Relaxed structures from a DFT study of interstitial N at the metastable form of the coincidence interface of C54 TiSi2(001) with N-terminated wurtzite AlN(000-1)

They can include metastable forms and reference structures, such as a clean host or a free molecule. Learned potentials proposed many of the starting structures, and made any amorphous part.

A slab (Al36N37Si54Ti27, net moment 5 μB), relaxed in r2SCAN with the first 30 atoms held:
154
Lattice="9.5153 0 0 4.7153 8.2648 0 0 0 36.88" pbc="T T F"
N 11.171 5.067 13.536
N 3.264 2.288 13.556
N 4.846 5.055 13.551
N 8.016 5.071 13.63
N 9.573 7.799 13.648
N 6.41 7.801 13.685
N 6.425 2.31 13.767
N 9.617 2.317 13.761
N 12.746 7.788 13.779
Al 3.284 0.491 14.213
Al 4.761 3.267 14.203
Al 11.278 3.281 14.186
Al 6.401 5.943 14.205
Al 12.765 5.861 14.19
Al 9.617 5.959 14.163
Al 6.406 0.45 14.312
Al 9.639 0.461 14.348
Al 8.016 3.275 14.295
Si 3.304 4.128 16.388
Si 3.281 1.24 16.669
Si 5.774 5.519 16.674
Si 10.285 5.495 16.679
Si 0.882 0.023 16.814
Si 5.889 0.046 16.786
Ti 5.778 2.685 16.751
Ti 10.445 2.698 16.806
Si 8.1 3.957 16.783
Ti 8.064 6.863 16.813
Ti 12.829 6.898 16.798
Si 8.169 1.311 16.921
N 3.279 0.467 6.529
N 8.025 3.222 6.5
N 12.767 5.977 6.546
N 6.453 0.467 6.555
N 9.625 0.471 6.556
N 4.849 3.221 6.576
N 11.194 3.221 6.565
N 6.425 5.976 6.559
N 9.597 5.973 6.577
Al 3.225 2.26 6.865
Al 6.496 2.332 6.88
Al 9.592 2.357 6.859
Al 7.979 5.006 6.864
Al 11.238 5.039 6.869
Al 4.817 5.105 6.87
Al 6.461 7.809 6.862
Al 9.531 7.844 6.882
Al 12.756 7.755 6.883
N 3.281 2.315 8.842
N 6.425 2.283 8.828
N 9.604 2.274 8.834
N 4.851 5.032 8.842
N 8.02 5.063 8.835
N 11.156 5.059 8.845
N 6.374 7.818 8.831
N 9.612 7.805 8.83
N 12.752 7.849 8.829
Al 3.273 0.463 9.231
Al 12.764 5.985 9.218
Al 6.458 0.47 9.345
Al 9.615 0.472 9.348
Al 4.858 3.212 9.316
Al 8.025 3.212 9.264
Al 11.183 3.213 9.252
Al 6.425 5.982 9.271
Al 9.59 5.978 9.312
N 3.276 0.451 11.196
N 4.869 3.21 11.234
N 11.181 3.212 11.206
N 6.431 5.987 11.211
N 9.585 5.987 11.224
N 12.77 5.998 11.188
N 6.461 0.472 11.289
N 9.614 0.469 11.295
N 8.021 3.211 11.253
Al 11.184 5.06 11.629
Al 3.262 2.289 11.653
Al 4.843 5.064 11.65
Al 8.006 5.061 11.694
Al 6.417 7.807 11.733
Al 9.57 7.812 11.714
Al 6.439 2.308 11.765
Al 9.615 2.309 11.755
Al 12.756 7.797 11.775
Si 4.469 3.388 18.814
Ti 11.667 4.774 18.778
Ti 4.54 0.638 18.87
Si 2.231 2.042 18.874
Si 6.928 2.029 18.92
Si 9.271 3.378 18.926
Ti 6.905 4.779 18.888
Si 4.565 6.165 18.87
Si 9.326 6.167 18.887
Si 6.841 7.52 18.907
Si 11.615 7.511 18.917
Ti 9.311 0.638 19.023
Ti 6.938 0.631 21.044
Ti 2.161 0.654 21.035
Si 4.572 2.06 20.997
Si 2.11 3.394 21.002
Si 6.881 3.381 21.037
Ti 4.534 4.761 21.01
Ti 9.28 4.787 21.044
Si 11.707 6.134 21.004
Si 6.935 6.169 21.044
Si 9.236 7.524 21.025
Si 9.322 2.059 21.079
Si 4.486 7.475 21.075
Si 5.688 1.325 23.119
Si 5.758 4.111 23.147
Ti 10.466 6.819 23.14
Si 8.102 8.229 23.149
Si 0.946 1.327 23.169
Ti 3.349 2.72 23.155
Ti 8.105 2.722 23.188
Si 10.529 4.103 23.164
Si 3.304 5.434 23.157
Si 8.056 5.442 23.182
Ti 5.71 6.833 23.188
Si 12.864 8.223 23.173
Si 10.46 8.243 25.211
Si 3.313 1.319 25.267
Si 8.083 1.323 25.325
Ti 5.72 2.698 25.252
Ti 10.483 2.709 25.309
Si 3.368 4.106 25.345
Si 5.722 5.407 25.307
Si 10.479 5.45 25.325
Ti 12.888 6.832 25.294
Ti 8.09 6.852 25.303
Si 5.699 8.263 25.296
Si 8.14 4.106 25.355
Si 11.603 7.621 27.274
Ti 4.494 0.565 27.382
Si 6.829 1.942 27.377
Si 4.596 3.34 27.404
Si 9.329 6.169 27.442
Si 6.767 7.592 27.44
Ti 9.257 0.66 27.511
Si 2.154 1.895 27.45
Si 9.418 3.45 27.458
Ti 6.94 4.753 27.528
Si 4.74 6.175 27.462
Ti 11.735 4.904 27.615
Si 8.002 2.699 29.213
Si 13.033 6.992 29.344
Si 3.837 2.057 29.378
Si 7.991 7.08 29.445
Ti 4.522 4.604 29.511
Ti 10.497 7.378 29.458
N 4.25 0.393 29.645
Si 11.309 3.188 29.607
Ti 9.304 4.85 29.604
Si 11.758 5.362 30.455

A slab (Al36N37Si54Ti27, net moment 5 μB), relaxed in r2SCAN with the first 30 atoms held:
154
Lattice="9.5153 0 0 4.7153 8.2648 0 0 0 36.88" pbc="T T F"
N 11.171 5.067 13.536
N 3.264 2.288 13.556
N 4.846 5.055 13.551
N 8.016 5.071 13.63
N 9.573 7.799 13.648
N 6.41 7.801 13.685
N 6.425 2.31 13.767
N 9.617 2.317 13.761
N 12.746 7.788 13.779
Al 3.284 0.491 14.213
Al 4.761 3.267 14.203
Al 11.278 3.281 14.186
Al 6.401 5.943 14.205
Al 12.765 5.861 14.19
Al 9.617 5.959 14.163
Al 6.406 0.45 14.312
Al 9.639 0.461 14.348
Al 8.016 3.275 14.295
Si 3.304 4.128 16.388
Si 3.281 1.24 16.669
Si 5.774 5.519 16.674
Si 10.285 5.495 16.679
Si 0.882 0.023 16.814
Si 5.889 0.046 16.786
Ti 5.778 2.685 16.751
Ti 10.445 2.698 16.806
Si 8.1 3.957 16.783
Ti 8.064 6.863 16.813
Ti 12.829 6.898 16.798
Si 8.169 1.311 16.921
N 3.279 0.467 6.53
N 8.025 3.222 6.501
N 12.767 5.977 6.547
N 6.453 0.467 6.555
N 9.625 0.471 6.556
N 4.849 3.222 6.576
N 11.194 3.221 6.565
N 6.425 5.976 6.559
N 9.597 5.973 6.578
Al 3.226 2.26 6.866
Al 6.496 2.332 6.88
Al 9.591 2.356 6.86
Al 7.978 5.007 6.864
Al 11.238 5.04 6.869
Al 4.818 5.106 6.87
Al 6.461 7.807 6.862
Al 9.531 7.844 6.882
Al 12.757 7.755 6.883
N 3.281 2.315 8.842
N 6.425 2.283 8.829
N 9.605 2.274 8.834
N 4.85 5.032 8.842
N 8.02 5.062 8.836
N 11.156 5.059 8.846
N 6.374 7.818 8.831
N 9.612 7.805 8.831
N 12.752 7.849 8.829
Al 3.273 0.463 9.231
Al 12.765 5.985 9.218
Al 6.458 0.47 9.345
Al 9.616 0.472 9.348
Al 4.858 3.212 9.316
Al 8.025 3.212 9.264
Al 11.183 3.213 9.254
Al 6.425 5.982 9.27
Al 9.59 5.978 9.312
N 3.276 0.451 11.196
N 4.869 3.21 11.234
N 11.181 3.212 11.207
N 6.431 5.987 11.211
N 9.585 5.987 11.224
N 12.77 5.998 11.188
N 6.461 0.472 11.289
N 9.614 0.469 11.295
N 8.021 3.211 11.253
Al 4.843 5.064 11.65
Al 11.184 5.06 11.63
Al 3.263 2.289 11.653
Al 8.007 5.061 11.694
Al 6.417 7.807 11.733
Al 9.57 7.811 11.714
Al 6.439 2.308 11.765
Al 9.615 2.309 11.756
Al 12.756 7.797 11.775
Si 4.469 3.387 18.815
Ti 11.667 4.773 18.78
Ti 4.541 0.64 18.872
Si 2.231 2.041 18.875
Si 6.929 2.031 18.92
Si 9.27 3.38 18.927
Ti 6.905 4.779 18.885
Si 4.565 6.164 18.869
Si 9.325 6.167 18.889
Si 6.841 7.52 18.907
Si 11.615 7.511 18.916
Ti 9.312 0.639 19.02
Ti 6.933 0.633 21.041
Ti 2.159 0.654 21.038
Si 4.572 2.059 21.003
Si 2.112 3.395 21.005
Si 6.879 3.383 21.033
Ti 4.534 4.762 21.013
Ti 9.282 4.786 21.048
Si 11.702 6.133 21.004
Si 6.939 6.168 21.038
Si 9.234 7.524 21.029
Si 9.32 2.056 21.077
Si 4.483 7.478 21.069
Si 5.694 1.327 23.128
Ti 10.461 6.817 23.143
Si 0.946 1.335 23.174
Ti 3.352 2.718 23.161
Ti 8.099 2.727 23.177
Si 5.761 4.102 23.157
Si 10.527 4.092 23.173
Si 3.303 5.439 23.15
Si 8.047 5.439 23.187
Ti 5.71 6.828 23.17
Si 8.101 8.233 23.157
Si 12.861 8.228 23.159
Si 10.455 8.236 25.217
Si 3.302 1.327 25.285
Si 8.081 1.327 25.284
Ti 5.725 2.684 25.283
Ti 10.454 2.71 25.344
Si 3.339 4.118 25.338
Si 5.72 5.408 25.294
Si 10.462 5.445 25.323
Ti 12.883 6.837 25.28
Ti 8.083 6.856 25.309
Si 5.713 8.247 25.262
Si 8.136 4.11 25.364
Si 11.613 7.6 27.268
Ti 4.492 0.587 27.377
Ti 9.289 0.614 27.391
Si 6.898 1.829 27.427
Si 4.537 3.426 27.358
Si 4.714 6.192 27.425
Si 9.361 6.163 27.45
Si 6.776 7.628 27.445
Si 2.159 1.902 27.506
Si 9.295 3.384 27.535
Ti 6.946 4.842 27.593
Ti 11.692 4.896 27.59
Si 3.992 2.126 29.328
Si 8.106 7.117 29.298
Si 13.041 6.934 29.353
Si 7.526 2.813 29.485
Ti 4.813 4.636 29.513
Ti 10.545 7.474 29.473
Si 11.262 3.138 29.593
N 6.781 4.416 29.615
Ti 9.146 4.792 29.615
Si 11.684 5.333 30.379
